Relaxed crystal structures

GeBr2F2 (C2/c), relaxed in r2SCAN+rVV10:
{"group": "C2/c", "cell": {"a": 13.774, "b": 4.735, "c": 8.986, "beta": 124.97}, "sites": [["Ge", "4e", 0, 0.2652, 0.25], ["Br", "8f", 0.1442, 0.0201, 0.2613], ["F", "8f", 0.0686, 0.4891, 0.4328]]}

GeI2F2 (C2/c), relaxed in r2SCAN+rVV10:
{"group": "C2/c", "cell": {"a": 14.594, "b": 4.938, "c": 9.306, "beta": 124.06}, "sites": [["Ge", "4e", 0, 0.271, 0.25], ["I", "8f", 0.1507, 0.0166, 0.262], ["F", "8f", 0.0618, 0.4909, 0.4237]]}

GeCl2F2 (C2/c), relaxed in r2SCAN+rVV10:
{"group": "C2/c", "cell": {"a": 13.301, "b": 4.616, "c": 8.785, "beta": 125.23}, "sites": [["Ge", "4e", 0, 0.2623, 0.25], ["Cl", "8f", 0.1354, 0.023, 0.2544], ["F", "8f", 0.0747, 0.4878, 0.4384]]}

SiBr2F2 (C2/c), relaxed in r2SCAN+rVV10:
{"group": "C2/c", "cell": {"a": 13.455, "b": 4.8, "c": 8.969, "beta": 124.52}, "sites": [["Si", "4e", 0, 0.2713, 0.25], ["Br", "8f", 0.1401, 0.0247, 0.2624], ["F", "8f", 0.0622, 0.4657, 0.4212]]}

SnBr2F2 (C2/c), relaxed in r2SCAN+rVV10:
{"group": "C2/c", "cell": {"a": 14.339, "b": 4.974, "c": 8.225, "beta": 124.35}, "sites": [["Sn", "4e", 0, 0.257, 0.25], ["Br", "8f", 0.1495, 0.0028, 0.2636], ["F", "8f", 0.0795, 0.5102, 0.46]]}

SnBr2F2 (C2/c), relaxed in r2SCAN+rVV10:
{"group": "C2/c", "cell": {"a": 13.889, "b": 7.975, "c": 5.159, "beta": 119.57}, "sites": [["Sn", "4e", 0, 0.3595, 0.25], ["Br", "8f", 0.1419, 0.1741, 0.6174], ["F", "8f", 0.0835, 0.5671, 0.5284]]}

SnCl2F2 (C2/c), relaxed in r2SCAN+rVV10:
{"group": "C2/c", "cell": {"a": 13.436, "b": 7.452, "c": 5.161, "beta": 121.16}, "sites": [["Sn", "4e", 0, 0.3525, 0.25], ["Cl", "8f", 0.1405, 0.1679, 0.6067], ["F", "8f", 0.0869, 0.5741, 0.5338]]}
